Relaxed structures from a DFT study of an O vacancy in amorphous Ga-Zn oxide (Ga:Zn = 2:1)

They can include metastable forms and reference structures, such as a clean host or a free molecule. Learned potentials proposed many of the starting structures, and made any amorphous part.

A periodic cell (Ga48O95Zn24, charge +2), relaxed in r2SCAN:
167
Lattice="12.8389 0 0 0 12.8389 0 0 0 12.8389" pbc="T T T"
Zn 9.336 7.801 0.046
O 1.467 3.961 0.055
Zn 4.369 8.124 0.256
O 11.85 2.228 0.403
Ga 12.492 3.988 0.416
O 11.059 10.737 0.385
O 0.605 12.492 0.403
O 4.653 6.208 0.487
O 5.209 12.249 0.511
O 5.784 9.47 0.597
O 6.928 4.571 0.721
Ga 10.085 1.42 0.855
Zn 3.406 11.181 0.932
O 9.151 12.601 0.894
Zn 2.737 2.705 0.979
O 7.7 7.566 1.155
Ga 7.23 2.824 1.32
O 3.081 9.103 1.32
O 10.79 8.004 1.426
Ga 12.775 0.964 1.469
O 9.036 2.723 1.612
Ga 1.3 8.678 1.554
O 11.701 4.84 1.871
Ga 7.389 5.932 1.928
Ga 11.228 9.75 1.92
Ga 6.96 9.031 2.009
O 1.344 1.891 2.121
O 3.942 3.729 2.14
Ga 4.386 5.534 2.145
O 0.69 6.989 2.165
O 7.4 10.846 2.231
Ga 11.679 6.639 2.259
O 11.187 0.787 2.425
O 0.182 9.953 2.43
Zn 5.788 11.943 2.466
Ga 8.898 11.84 2.562
Zn 10.097 3.971 2.694
O 8.979 5.564 2.751
O 3.888 11.429 2.82
O 6.417 2.383 2.931
O 5.974 5.798 3.076
Zn 3.941 9.387 3.123
O 10.176 10.652 3.125
O 3.336 6.462 3.289
O 5.724 8.857 3.426
Ga 1.612 5.989 3.479
Ga 4.763 2.944 3.614
O 8.719 0.382 3.809
Ga 1.715 2.387 3.812
O 8.314 8.283 3.936
O 1.32 4.239 3.98
O 2.262 9.182 3.958
Ga 1.052 10.549 4.02
Ga 10.448 1.217 4.091
O 3.426 1.679 4.07
O 11.079 6.872 4.054
O 5.706 0.048 4.155
Ga 9.201 6.717 4.172
Ga 7.106 1.237 4.321
O 1.667 12.27 4.287
Ga 3.633 12.622 4.285
O 10.209 2.987 4.352
Zn 5.093 5.972 4.817
Ga 6.847 8.762 4.899
Zn 10.621 10.843 4.94
O 4.908 4.02 5.08
O 0.962 6.635 5.091
O 0.504 2.164 5.177
O 12.483 10.331 5.192
O 11.257 0.126 5.331
Zn 2.39 7.965 5.423
Zn 0.398 0.252 5.58
Ga 12.071 6.686 5.596
O 7.364 2.395 5.706
Zn 8.928 3.613 5.667
Ga 0.533 3.944 5.71
O 8.86 5.657 5.663
O 6.801 10.29 5.923
O 6.378 7.248 5.953
O 3.756 6.748 6.076
O 3.889 12.008 6.082
O 11.882 4.957 6.302
Zn 5.787 3.288 6.609
O 9.918 10.834 6.679
O 1.663 9.06 6.766
Ga 12.789 9.545 6.807
Ga 5.387 11.106 6.795
Ga 7.876 6.596 6.915
O 11.72 7.982 6.878
O 1.794 4.136 6.994
Zn 10.721 12.483 7.103
Ga 3.028 5.499 7.205
Zn 4.989 7.848 7.223
O 8.735 8.207 7.161
O 1.197 0.083 7.324
Zn 8.244 10.178 7.26
O 9.66 3.456 7.524
Ga 3.018 12.792 7.544
O 4.605 9.645 7.601
O 4.312 4.344 7.89
Ga 10.923 4.721 7.914
O 3.781 1.514 8.006
Ga 10.303 8.007 8.064
Zn 2.738 9.761 8.051
O 5.909 12.314 8.092
O 12.641 10.556 8.289
O 6.57 2.985 8.437
Zn 2.812 3.071 8.374
O 7.483 5.592 8.362
O 2.154 6.544 8.464
Zn 5.547 1.35 8.746
Ga 8.391 2.941 8.78
O 10.147 6.277 8.767
O 11.425 12.664 8.814
O 4.854 6.926 8.928
Zn 5.753 4.854 9.033
O 2.706 11.538 8.992
Ga 0.68 12.171 8.97
O 7.81 10.585 9.121
O 12.173 4.783 9.269
O 8.6 1.213 9.45
O 10.311 9.238 9.451
Ga 0.946 5.702 9.576
Ga 11.296 10.823 9.641
Ga 6.501 11.738 9.766
O 1.743 3.749 9.912
Ga 3.245 7.301 9.942
O 2.457 9.033 9.943
O 11.286 2.302 10.012
Zn 0.314 2.449 10.005
Ga 8.391 5.956 10.037
O 7.675 7.838 9.954
Ga 10.301 0.729 10.062
O 1.031 0.683 10.184
O 8.918 4.089 10.216
O 12.667 7.143 10.273
Ga 5.969 7.451 10.333
Ga 8.596 9.391 10.255
O 5.784 0.618 10.549
Ga 3.422 10.573 10.527
Ga 11.221 6.079 10.589
O 5.265 10.656 10.716
O 12.832 10.759 10.725
O 6.503 5.661 10.822
Zn 0.659 8.782 10.84
O 10.213 11.864 10.833
O 2.24 6.133 11.015
Ga 10.281 3.298 11.205
O 4.513 8.004 11.212
Zn 7.706 1.06 11.348
O 9.622 6.608 11.358
Ga 2.614 4.392 11.485
O 4.348 3.894 11.569
O 7.553 11.814 11.612
Zn 1.93 0.252 11.805
O 9.553 1.708 11.889
O 11.414 4.604 11.853
O 2.702 11.29 12.016
O 8.831 9.536 12.066
Ga 5.039 0.985 12.264
Ga 5.603 4.969 12.297
Ga 6.125 10.921 12.407
Ga 9.382 11.303 12.379
O 3.303 1.407 12.536
Ga 12.794 10.906 12.572
O 6.566 1.91 12.74
O 0.59 9.15 12.757

A periodic cell (Ga48O95Zn24, charge +2), relaxed in HSE06:
167
Lattice="12.8389 0 0 0 12.8389 0 0 0 12.8389" pbc="T T T"
Zn 9.341 7.803 0.047
O 1.456 3.956 0.05
Zn 4.369 8.126 0.257
O 11.845 2.233 0.407
Ga 12.483 3.991 0.411
O 11.063 10.735 0.393
O 0.59 12.495 0.392
O 4.664 6.211 0.5
O 5.21 12.248 0.507
O 5.783 9.477 0.591
O 6.919 4.575 0.725
Ga 10.082 1.42 0.851
Zn 3.411 11.179 0.932
O 9.164 12.594 0.887
Zn 2.734 2.702 0.974
O 7.709 7.575 1.174
Ga 7.228 2.829 1.312
O 3.072 9.098 1.333
O 10.803 8.008 1.431
Ga 12.773 0.969 1.461
Ga 1.293 8.673 1.538
O 9.031 2.722 1.6
O 11.694 4.852 1.854
Ga 7.38 5.938 1.93
Ga 11.24 9.751 1.925
Ga 6.954 9.042 2.001
O 1.339 1.888 2.123
O 3.943 3.725 2.139
Ga 4.386 5.527 2.146
O 0.693 6.989 2.163
O 7.407 10.848 2.227
Ga 11.684 6.642 2.261
O 11.188 0.791 2.415
O 0.193 9.929 2.45
Zn 5.793 11.944 2.469
Ga 8.908 11.835 2.553
Zn 10.088 3.977 2.68
O 8.96 5.56 2.76
O 3.894 11.439 2.821
O 6.42 2.385 2.922
O 5.968 5.803 3.074
Zn 3.942 9.401 3.129
O 10.186 10.656 3.123
O 3.333 6.446 3.287
O 5.735 8.867 3.422
Ga 1.611 5.99 3.477
Ga 4.767 2.938 3.606
O 8.724 0.381 3.792
Ga 1.718 2.398 3.806
O 1.316 4.244 3.977
O 8.325 8.278 3.966
O 2.301 9.218 4.029
Ga 1.064 10.548 4.03
O 5.709 0.067 4.146
Ga 10.449 1.217 4.078
O 3.425 1.682 4.058
O 11.076 6.853 4.051
Ga 9.199 6.711 4.175
Ga 7.116 1.239 4.305
O 10.211 2.983 4.335
O 1.671 12.271 4.284
Ga 3.631 12.629 4.282
Zn 5.083 5.963 4.817
Ga 6.848 8.76 4.897
Zn 10.642 10.858 4.939
O 4.926 4.007 5.07
O 0.947 6.64 5.074
O 0.524 2.178 5.179
O 12.5 10.344 5.206
O 11.259 0.149 5.331
Zn 2.37 7.959 5.453
Zn 0.405 0.268 5.573
Ga 12.065 6.686 5.594
O 7.384 2.388 5.689
Zn 8.95 3.61 5.665
Ga 0.548 3.953 5.712
O 8.859 5.66 5.668
O 6.785 10.281 5.926
O 6.378 7.249 5.953
O 3.752 6.74 6.082
O 3.897 12.033 6.082
O 11.897 4.962 6.311
Zn 5.812 3.276 6.59
O 9.889 10.869 6.658
O 1.622 8.992 6.83
Ga 12.775 9.543 6.815
Ga 5.377 11.104 6.792
Ga 7.874 6.6 6.912
O 11.691 7.991 6.857
O 1.809 4.144 6.989
Zn 10.682 12.51 7.095
Ga 3.041 5.501 7.222
Zn 4.987 7.845 7.222
O 8.723 8.206 7.181
O 1.205 0.092 7.318
Zn 8.238 10.182 7.255
O 9.671 3.46 7.529
Ga 3.021 12.796 7.548
O 4.578 9.643 7.565
O 4.322 4.344 7.893
Ga 10.931 4.724 7.917
O 3.779 1.505 8.039
Ga 10.295 8.002 8.064
Zn 2.726 9.754 8.055
O 5.907 12.3 8.095
O 12.63 10.575 8.282
O 6.584 2.975 8.421
Zn 2.823 3.078 8.369
O 7.488 5.607 8.367
O 2.164 6.53 8.484
Zn 5.554 1.341 8.754
Ga 8.401 2.94 8.778
O 10.157 6.277 8.765
O 11.409 12.666 8.805
O 4.85 6.933 8.93
Ga 0.667 12.182 8.947
Zn 5.771 4.843 9.025
O 2.698 11.534 8.982
O 7.796 10.57 9.125
O 12.175 4.789 9.271
O 10.304 9.248 9.434
O 8.611 1.22 9.451
Ga 0.948 5.701 9.586
Ga 11.29 10.83 9.635
Ga 6.493 11.724 9.766
O 1.74 3.747 9.914
O 11.288 2.299 10.019
Zn 0.318 2.438 10.006
Ga 8.393 5.955 10.042
Ga 3.247 7.299 9.953
O 7.674 7.83 9.984
O 2.466 9.031 9.956
Ga 10.303 0.731 10.061
O 1.021 0.669 10.179
O 8.921 4.089 10.21
O 12.669 7.132 10.289
Ga 5.968 7.432 10.331
Ga 8.596 9.384 10.25
Ga 3.41 10.583 10.522
O 5.793 0.607 10.555
Ga 11.222 6.072 10.588
O 5.25 10.661 10.716
O 12.813 10.743 10.723
O 6.496 5.647 10.821
Zn 0.657 8.779 10.843
O 10.216 11.87 10.833
O 2.24 6.129 11.02
Ga 10.278 3.294 11.199
O 4.52 7.985 11.216
Zn 7.71 1.048 11.353
O 9.627 6.6 11.356
Ga 2.603 4.391 11.486
O 4.332 3.9 11.598
O 7.552 11.798 11.611
Zn 1.93 0.248 11.801
O 11.408 4.597 11.848
O 9.555 1.711 11.888
O 2.704 11.291 12.016
O 8.853 9.536 12.054
Ga 5.042 0.981 12.264
Ga 5.596 4.973 12.301
Ga 6.116 10.925 12.399
Ga 9.389 11.299 12.373
O 3.309 1.401 12.532
Ga 12.782 10.911 12.561
O 6.566 1.905 12.743
O 0.587 9.162 12.758

A periodic cell (Ga48O95Zn24, charge +2), relaxed in r2SCAN:
167
Lattice="12.8389 0 0 0 12.8389 0 0 0 12.8389" pbc="T T T"
O 1.458 4.045 0.065
Zn 9.274 7.84 0.08
O 11.282 10.821 0.148
Zn 4.388 8.199 0.194
Ga 12.466 4.008 0.286
O 11.835 2.236 0.406
O 0.703 12.595 0.391
O 5.841 9.522 0.526
O 5.262 12.228 0.52
O 4.814 6.351 0.632
O 6.876 4.575 0.841
Ga 10.091 1.42 0.872
O 9.223 12.528 0.895
Zn 2.773 2.878 0.961
Zn 3.453 11.309 0.962
Ga 7.23 2.8 1.348
O 7.724 7.637 1.32
O 3.141 9.215 1.329
Ga 11.923 6.685 1.431
O 10.767 8.107 1.402
Ga 12.821 1.038 1.467
Ga 1.349 8.82 1.459
O 9.013 2.681 1.711
O 11.652 4.875 1.74
Ga 11.336 9.854 1.699
Ga 7.341 5.971 2.001
Ga 6.901 9.14 1.98
O 1.34 2.048 2.142
O 0.718 7.197 2.194
O 3.9 3.854 2.282
Ga 4.379 5.647 2.25
O 0.266 10.099 2.299
O 11.235 0.781 2.41
O 7.383 10.893 2.43
Zn 10.112 4.065 2.626
Ga 8.972 11.817 2.582
Zn 5.742 11.852 2.738
O 8.92 5.595 2.84
O 3.851 11.731 2.846
O 6.341 2.187 2.93
O 10.219 10.548 2.979
O 5.958 5.88 3.211
O 3.286 6.783 3.16
Zn 3.805 8.837 3.168
O 5.696 8.94 3.434
Ga 1.587 6.275 3.586
Ga 4.759 2.922 3.651
O 8.839 0.393 3.8
Ga 1.725 2.64 3.798
Ga 10.515 1.321 4.032
Ga 0.884 10.522 4.028
O 3.366 1.713 4.094
O 1.37 4.493 4.079
O 2.273 9.345 4.149
Ga 7.274 1.263 4.335
O 10.21 3.085 4.288
Ga 9.143 6.702 4.272
O 8.371 8.409 4.255
Ga 3.185 12.655 4.275
O 10.84 7.404 4.366
O 1.367 12.278 4.402
Zn 10.201 9.376 4.513
O 6.122 12.687 4.592
Zn 5.226 5.929 4.994
Ga 6.731 8.816 4.951
O 12.321 9.905 5.01
O 4.947 3.981 5.125
O 0.619 2.343 5.233
O 0.931 6.918 5.197
O 11.294 0.468 5.419
Zn 8.913 3.647 5.602
Ga 12.003 6.82 5.618
O 7.392 2.413 5.713
O 8.614 5.629 5.681
Zn 2.308 8.212 5.713
Zn 0.337 0.502 5.79
Ga 0.535 4.102 5.792
O 3.709 6.678 5.956
O 3.866 12.148 5.984
O 6.284 7.38 6.102
O 6.662 10.226 6.145
O 11.788 5.046 6.179
Ga 5.732 11.85 6.219
O 10.054 10.295 6.384
Zn 5.797 3.249 6.641
Zn 10.495 12.143 6.552
Ga 11.877 9.699 6.72
Ga 7.78 6.606 7.011
O 1.757 4.32 7.126
O 11.744 7.877 7.114
O 3.176 9.221 7.064
Ga 3.129 5.559 7.249
Zn 4.677 8.05 7.183
Zn 8.273 9.93 7.291
O 8.83 8.056 7.368
O 1.189 0.092 7.46
O 9.56 3.371 7.455
Ga 3.053 12.752 7.539
Ga 10.862 4.578 7.828
O 3.715 1.545 8
O 4.319 4.366 7.982
O 5.917 12.419 7.975
O 12.811 10.235 8.163
Ga 10.379 7.728 8.343
Zn 1.829 9.691 8.291
O 6.506 2.967 8.436
O 11.055 12.263 8.357
Zn 2.801 3.113 8.496
O 7.454 5.58 8.451
O 2.217 6.584 8.524
Ga 8.322 2.859 8.723
O 12.389 4.163 8.687
Zn 5.439 1.387 8.818
O 10.159 5.995 8.893
O 4.897 7.115 8.862
O 2.723 11.609 9.044
Zn 5.768 4.82 9.117
Ga 0.827 5.465 9.081
O 7.837 10.561 9.065
Ga 0.963 12.453 9.254
O 8.439 1.105 9.376
O 10.409 9.18 9.509
Ga 11.442 10.772 9.504
Ga 10.148 0.45 9.615
Ga 6.536 11.782 9.664
O 11.142 1.964 9.831
Zn 0.127 2.657 9.843
O 12.609 6.759 9.943
Ga 3.3 7.435 9.94
O 1.782 4.022 9.951
O 2.44 9.09 10.037
Ga 8.476 5.832 10.091
O 7.818 7.813 10.06
O 1.236 1.131 10.231
O 8.815 3.922 10.212
Ga 6.071 7.458 10.284
Ga 8.672 9.441 10.271
Ga 3.411 10.602 10.54
O 0.101 11.322 10.494
O 5.753 0.62 10.557
O 5.269 10.727 10.627
O 10.204 11.753 10.657
O 6.483 5.651 10.857
Ga 10.216 3.016 11.037
Ga 11.342 6.048 11.105
O 4.657 8.095 11.179
O 2.406 6.517 11.308
Zn 7.706 1.036 11.36
Zn 0.811 7.676 11.438
O 11.534 4.213 11.482
Ga 2.527 4.702 11.539
O 9.598 6.45 11.537
O 7.59 11.821 11.516
O 4.217 4.054 11.752
Zn 1.994 0.487 11.885
O 9.449 1.664 11.977
O 2.671 11.4 12.016
O 8.88 9.585 12.095
Ga 5.08 0.967 12.322
Ga 0.222 11.022 12.345
Ga 6.149 10.97 12.319
Ga 9.522 11.344 12.31
Ga 5.583 5.046 12.376
O 12.453 6.464 12.538
O 0.702 9.217 12.606
O 3.4 1.454 12.715
O 6.571 1.951 12.736

A periodic cell (Ga48O95Zn24, charge +2), relaxed in HSE06:
167
Lattice="12.8389 0 0 0 12.8389 0 0 0 12.8389" pbc="T T T"
O 1.448 4.046 0.061
Zn 9.27 7.846 0.088
O 11.29 10.809 0.143
Zn 4.4 8.198 0.19
Ga 12.46 4.016 0.29
O 11.829 2.247 0.412
O 0.686 12.6 0.376
O 5.854 9.522 0.517
O 5.251 12.221 0.505
O 4.816 6.351 0.64
Ga 10.088 1.424 0.871
O 6.864 4.574 0.852
O 9.238 12.52 0.886
Zn 2.773 2.877 0.952
Zn 3.463 11.306 0.961
Ga 7.224 2.8 1.348
O 7.724 7.639 1.337
O 3.142 9.214 1.327
Ga 11.928 6.689 1.436
O 10.778 8.108 1.398
Ga 12.817 1.043 1.453
Ga 1.352 8.828 1.465
O 9.006 2.683 1.702
O 11.648 4.884 1.74
Ga 11.343 9.854 1.696
Ga 7.333 5.972 2.008
Ga 6.896 9.144 1.978
O 1.34 2.039 2.138
O 0.72 7.203 2.193
O 3.902 3.851 2.284
Ga 4.376 5.642 2.25
O 0.266 10.098 2.305
O 11.236 0.789 2.4
O 7.386 10.894 2.421
Zn 10.1 4.069 2.622
Ga 8.976 11.814 2.569
Zn 5.749 11.842 2.775
O 6.342 2.187 2.935
O 8.904 5.596 2.854
O 3.861 11.746 2.854
O 10.214 10.541 2.967
O 5.947 5.893 3.209
O 3.278 6.769 3.156
Zn 3.804 8.823 3.163
O 5.699 8.953 3.436
Ga 4.757 2.918 3.647
Ga 1.58 6.271 3.58
O 8.842 0.393 3.78
Ga 1.721 2.64 3.787
Ga 10.519 1.315 4.024
Ga 0.884 10.513 4.034
O 3.361 1.716 4.09
O 1.361 4.489 4.064
O 2.271 9.338 4.141
Ga 7.286 1.264 4.328
O 10.212 3.075 4.277
Ga 9.138 6.703 4.281
O 8.37 8.406 4.274
Ga 3.184 12.657 4.28
O 10.832 7.398 4.38
O 1.377 12.262 4.412
Zn 10.2 9.378 4.511
O 6.144 12.688 4.61
Zn 5.224 5.92 4.999
Ga 6.73 8.816 4.954
O 12.324 9.902 5.015
O 4.971 3.969 5.117
O 0.616 2.346 5.217
O 0.923 6.908 5.187
O 11.292 0.457 5.406
Zn 8.938 3.647 5.608
Ga 12.003 6.817 5.622
O 7.418 2.407 5.704
O 8.611 5.633 5.688
Zn 2.308 8.2 5.701
Zn 0.337 0.507 5.781
Ga 0.542 4.101 5.783
O 3.708 6.667 5.963
O 3.876 12.167 5.991
O 6.285 7.383 6.101
O 6.658 10.227 6.141
O 11.8 5.046 6.182
Ga 5.737 11.852 6.229
O 10.057 10.308 6.384
Zn 5.828 3.238 6.626
Zn 10.485 12.162 6.567
Ga 11.867 9.699 6.718
Ga 7.78 6.613 7.012
O 1.783 4.293 7.093
O 11.735 7.88 7.11
O 3.157 9.209 7.059
Zn 4.663 8.044 7.183
Ga 3.124 5.553 7.255
Zn 8.271 9.933 7.291
O 8.825 8.059 7.379
O 1.19 0.093 7.458
O 9.573 3.384 7.466
Ga 3.049 12.759 7.541
Ga 10.877 4.586 7.835
O 3.72 1.532 8.027
O 4.323 4.372 7.985
O 5.939 12.415 7.979
O 12.798 10.242 8.154
Ga 10.377 7.733 8.341
Zn 1.825 9.698 8.294
O 6.521 2.963 8.426
O 11.048 12.277 8.366
Zn 2.809 3.118 8.476
O 7.45 5.6 8.456
O 2.208 6.572 8.525
Ga 8.335 2.864 8.726
O 12.406 4.18 8.686
Zn 5.454 1.379 8.824
O 10.158 6.002 8.881
O 4.884 7.121 8.863
O 2.715 11.609 9.038
Zn 5.78 4.806 9.111
Ga 0.828 5.476 9.12
O 7.83 10.551 9.072
Ga 0.96 12.45 9.248
O 8.453 1.119 9.382
O 10.403 9.189 9.499
Ga 11.436 10.78 9.498
Ga 10.155 0.463 9.629
Ga 6.533 11.771 9.671
O 11.137 1.981 9.839
Zn 0.127 2.658 9.839
Ga 3.297 7.438 9.938
O 1.784 4.022 9.953
O 12.597 6.76 9.961
O 2.45 9.093 10.032
Ga 8.479 5.84 10.086
O 7.806 7.809 10.073
O 1.222 1.122 10.223
O 8.815 3.933 10.21
Ga 6.062 7.44 10.277
Ga 8.668 9.432 10.268
Ga 3.402 10.61 10.536
O 0.098 11.317 10.484
O 5.761 0.613 10.563
O 5.256 10.729 10.626
O 10.212 11.765 10.661
O 6.471 5.643 10.858
Ga 10.208 3.025 11.042
Ga 11.336 6.052 11.123
O 4.656 8.081 11.176
O 2.395 6.509 11.289
Zn 7.708 1.025 11.368
O 11.516 4.223 11.498
Ga 2.522 4.699 11.54
O 9.596 6.461 11.53
Zn 0.807 7.67 11.455
O 7.585 11.808 11.511
O 4.206 4.063 11.78
Zn 1.993 0.486 11.878
O 9.451 1.671 11.979
O 2.665 11.398 12.013
O 8.894 9.586 12.083
Ga 5.08 0.962 12.321
Ga 0.223 11.021 12.335
Ga 6.141 10.972 12.313
Ga 9.536 11.336 12.304
Ga 5.578 5.051 12.38
O 12.45 6.461 12.548
O 0.708 9.222 12.613
O 3.403 1.457 12.698
O 6.569 1.936 12.748

A periodic cell (Ga48O95Zn24, charge +2), relaxed in r2SCAN:
167
Lattice="12.8389 0 0 0 12.8389 0 0 0 12.8389" pbc="T T T"
O 3.272 1.285 0.037
O 1.497 3.874 0.022
Zn 9.355 7.76 0.053
O 11.348 10.684 0.084
Zn 4.532 8.194 0.197
Ga 12.508 3.931 0.286
O 11.882 2.145 0.419
O 5.924 9.618 0.422
O 0.683 12.563 0.45
O 4.798 6.231 0.53
O 5.464 12.41 0.648
Ga 10.161 1.343 0.829
Zn 3.551 12.163 0.827
O 6.996 4.593 0.874
O 9.426 12.456 0.935
Zn 2.69 2.808 1.138
O 7.751 7.639 1.222
Ga 7.295 2.805 1.339
O 10.842 8.006 1.389
O 3.248 8.895 1.404
Ga 12.012 6.599 1.452
Ga 12.836 0.975 1.568
O 9.092 2.636 1.593
Ga 1.475 8.719 1.577
Ga 11.394 9.765 1.682
O 11.729 4.785 1.752
Ga 6.955 9.18 1.869
Ga 7.427 6.013 2.01
O 4.034 3.792 2.165
Ga 4.449 5.631 2.202
O 0.802 7.076 2.24
O 1.299 2.022 2.287
O 0.302 9.988 2.364
O 7.511 10.873 2.422
O 11.274 0.747 2.497
Zn 5.888 11.997 2.528
Zn 10.154 3.997 2.585
Ga 9.1 11.763 2.62
O 9.043 5.585 2.763
O 3.891 11.713 2.786
O 6.43 2.183 2.913
Zn 3.942 9.642 3.037
O 10.343 10.481 3.015
O 6.025 5.899 3.17
O 5.731 8.951 3.314
O 3.416 6.446 3.446
Ga 4.84 2.943 3.605
Ga 1.646 6.148 3.607
O 8.907 0.354 3.829
Ga 1.766 2.569 3.944
Ga 10.56 1.31 4.098
O 3.454 1.704 4.061
O 1.35 4.401 4.118
O 8.399 8.265 4.114
O 2.353 9.47 4.103
Ga 0.898 10.597 4.051
Ga 9.28 6.631 4.23
Ga 3.239 12.66 4.234
Ga 7.32 1.216 4.319
O 10.245 3.072 4.273
O 1.4 12.388 4.272
O 10.932 7.436 4.427
O 6.101 12.678 4.47
Zn 10.121 9.292 4.567
Ga 6.775 8.713 4.802
Zn 5.011 6.026 4.868
O 4.936 4.039 5.053
O 1.005 6.878 5.181
O 12.351 10.365 5.25
O 11.358 0.549 5.547
O 0.798 2.356 5.481
Zn 8.94 3.581 5.595
O 8.81 5.554 5.646
Zn 2.394 8.232 5.562
O 7.39 2.394 5.671
Ga 12.11 6.902 5.69
Zn 0.417 0.479 5.795
Ga 0.61 4.157 5.867
Zn 10.813 11.707 5.875
O 3.842 12.039 5.917
O 6.427 7.254 5.992
O 6.654 10.141 5.963
Ga 5.711 11.734 6.033
O 9.735 10.317 6.147
O 11.873 5.117 6.235
O 3.811 7.014 6.175
Zn 5.778 3.25 6.565
Ga 7.905 6.502 6.926
O 1.672 9.395 6.913
Ga 12.757 9.746 6.934
O 11.918 8.065 7.148
O 1.809 4.526 7.206
Zn 8.237 9.896 7.182
Zn 5.188 7.988 7.325
O 8.874 8.005 7.311
O 1.305 0.023 7.406
O 9.62 3.341 7.435
Ga 3.269 5.73 7.361
Ga 3.142 12.757 7.524
O 4.41 4.375 7.837
Ga 10.925 4.545 7.806
O 5.867 12.278 7.818
O 3.872 1.541 7.857
O 4.787 9.662 8.078
Ga 10.45 7.781 8.214
O 12.236 11.046 8.17
O 6.554 2.917 8.34
Zn 2.868 9.679 8.258
Zn 2.953 3.107 8.352
O 7.573 5.516 8.402
Zn 5.639 1.206 8.736
Ga 8.358 2.838 8.679
O 12.448 4.049 8.673
O 2.322 6.6 8.671
O 10.288 6.027 8.796
O 4.976 6.849 8.928
Zn 5.872 4.736 9.033
Ga 0.955 5.341 9.029
O 7.672 10.253 9.012
Ga 5.914 10.817 8.984
O 2.788 11.584 9.069
Ga 0.904 12.146 9.107
O 8.317 1.118 9.415
Zn 0.134 2.46 9.637
O 10.405 9.056 9.568
O 11.095 1.867 9.734
Ga 11.474 10.54 9.789
O 1.933 3.885 9.897
Ga 8.672 5.808 9.987
O 12.785 6.617 9.984
Ga 9.892 0.564 10.135
O 1.063 0.88 10.112
Ga 3.419 7.371 10.053
O 7.878 7.62 10.1
O 2.563 9.049 10.115
O 8.918 3.915 10.156
Ga 6.144 7.219 10.346
Ga 8.623 9.295 10.258
O 10.228 11.681 10.544
O 5.462 0.983 10.602
O 0.219 11.027 10.58
Ga 3.356 10.619 10.711
O 5.189 10.916 10.696
O 6.469 5.425 10.851
Ga 10.279 3.012 10.997
Ga 11.483 5.987 11.118
O 4.819 8.079 11.172
Zn 7.361 0.921 11.297
O 2.592 6.356 11.404
O 11.608 4.136 11.478
Ga 2.584 4.533 11.525
O 9.741 6.383 11.503
Zn 0.975 7.526 11.531
O 7.764 11.875 11.695
Zn 1.801 0.506 11.808
O 9.531 1.518 11.845
O 4.287 3.746 11.872
Ga 4.826 1.857 12.039
O 8.954 9.499 12.041
O 2.563 11.416 12.128
Ga 6.184 11.183 12.316
Ga 9.514 11.263 12.318
Ga 5.678 4.896 12.419
Ga 0.396 10.888 12.448
O 12.586 6.314 12.579
O 6.545 2.167 12.668
O 0.802 9.065 12.71
